Relaxed structures: R-3m Pt2Te3(0001) on P63/mmc Ru(0001)

4 cells of Pt2Te3(0001) on 9 of Ru(0001), with [2-1-10] along [11-20]; the film is strained by +0.9% and +0.9% in the plane and −1.0% along its normal. The learned potential PET-MAD placed the film on the substrate, for up to three pairs of terminations. DFT then relaxed up to 6 Å on each side of the interface, with the rest of the substrate held and the rest of the film rigid, and the same atoms of each slab alone.

The interface (16 Pt, 54 Ru and 24 Te atoms), relaxed in r2SCAN+rVV10:
94
Lattice="8.0975 0 0 -4.0488 7.0126 0 0 0 40.96" pbc="T T F"
Ru 0.001 1.557 6.725
Ru 2.7 1.557 6.725
Ru 5.399 1.557 6.725
Ru -1.349 3.895 6.725
Ru 1.35 3.895 6.725
Ru 4.05 3.895 6.725
Ru -2.698 6.232 6.725
Ru 0.001 6.232 6.725
Ru 2.7 6.232 6.725
Ru 1.35 0.779 8.777
Ru 4.049 0.779 8.777
Ru 6.748 0.779 8.777
Ru 0 3.117 8.777
Ru 2.699 3.117 8.777
Ru 5.399 3.117 8.777
Ru -1.349 5.455 8.777
Ru 1.35 5.455 8.777
Ru 4.049 5.455 8.777
Ru -0.001 1.557 10.929
Ru 2.699 1.557 10.929
Ru 5.398 1.557 10.929
Ru -1.35 3.895 10.929
Ru 1.349 3.895 10.929
Ru 4.048 3.895 10.929
Ru -2.7 6.232 10.929
Ru -0.001 6.232 10.929
Ru 2.699 6.232 10.929
Ru 1.376 0.762 13.08
Ru 4.077 0.758 13.085
Ru 6.776 0.756 13.085
Ru 0.032 3.101 13.085
Ru 2.725 3.103 13.088
Ru 5.425 3.099 13.076
Ru -1.319 5.437 13.085
Ru 1.379 5.435 13.1
Ru 4.072 5.436 13.088
Ru 2.707 1.547 15.19
Ru 0.007 1.552 15.187
Ru 5.408 1.551 15.184
Ru -1.341 3.888 15.183
Ru 1.36 3.887 15.237
Ru 4.063 3.885 15.197
Ru -2.687 6.229 15.19
Ru 0.012 6.224 15.225
Ru 2.71 6.226 15.237
Ru 1.357 0.772 17.246
Ru 5.411 3.107 17.24
Ru 4.068 0.764 17.255
Ru 6.75 0.768 17.258
Ru 0.008 3.117 17.256
Ru 2.71 3.107 17.267
Ru -1.33 5.441 17.254
Ru 1.367 5.442 17.311
Ru 4.06 5.446 17.266
Te 1.335 3.135 19.601
Te -0.688 6.621 19.59
Te 3.341 6.611 19.602
Te 5.394 3.11 19.809
Pt 1.325 5.458 21.007
Pt -0.672 1.935 21.089
Pt 3.349 1.944 21.088
Pt -2.717 5.462 21.088
Te 5.368 0.743 22.424
Te 1.335 0.777 22.417
Te -0.668 4.313 22.423
Te 3.305 4.314 22.421
Te 1.428 3.062 25.035
Te 5.477 3.062 25.035
Te -0.596 6.568 25.035
Te 3.453 6.568 25.035
Pt -0.596 1.893 26.218
Pt 3.453 1.893 26.218
Pt -2.62 5.399 26.218
Pt 1.428 5.399 26.218
Pt 1.428 0.724 27.674
Pt 5.477 0.724 27.674
Pt -0.596 4.231 27.674
Pt 3.453 4.231 27.674
Te 1.428 3.062 28.858
Te 5.477 3.062 28.858
Te -0.596 6.568 28.858
Te 3.453 6.568 28.858
Te -0.599 1.881 31.537
Te 3.45 1.881 31.537
Te -2.624 5.388 31.537
Te 1.425 5.388 31.537
Pt 1.427 0.713 32.895
Pt 5.476 0.713 32.895
Pt -0.597 4.219 32.895
Pt 3.451 4.219 32.895
Te 1.426 3.05 34.27
Te 5.475 3.05 34.27
Te -0.598 6.557 34.27
Te 3.451 6.557 34.27

The strained slab of R-3m Pt2Te3(0001) alone (16 Pt and 24 Te atoms), relaxed in r2SCAN+rVV10:
40
Lattice="8.0975 0 0 -4.0488 7.0126 0 0 0 28" pbc="T T F"
Te 1.291 3.141 6.712
Te 5.34 3.141 6.712
Te -0.733 6.647 6.712
Te 3.316 6.647 6.712
Pt -0.731 1.97 8.071
Pt 3.318 1.97 8.071
Pt -2.756 5.477 8.071
Pt 1.293 5.477 8.071
Te 1.289 0.804 9.422
Te 5.337 0.804 9.423
Te -0.736 4.31 9.422
Te 3.313 4.31 9.422
Te 1.343 3.111 12.089
Te 5.392 3.111 12.089
Te -0.682 6.617 12.089
Te 3.367 6.617 12.089
Pt -0.681 1.942 13.272
Pt 3.367 1.942 13.272
Pt -2.706 5.448 13.272
Pt 1.343 5.448 13.272
Pt 1.343 0.773 14.728
Pt 5.391 0.773 14.728
Pt -0.682 4.279 14.728
Pt 3.367 4.279 14.728
Te 1.343 3.111 15.912
Te 5.392 3.111 15.912
Te -0.682 6.617 15.912
Te 3.367 6.617 15.912
Te -0.685 1.93 18.591
Te 3.364 1.93 18.591
Te -2.709 5.436 18.591
Te 1.34 5.436 18.591
Pt 1.341 0.762 19.948
Pt 5.39 0.762 19.948
Pt -0.683 4.268 19.948
Pt 3.366 4.268 19.948
Te 1.341 3.099 21.323
Te 5.39 3.099 21.323
Te -0.684 6.605 21.323
Te 3.365 6.605 21.323
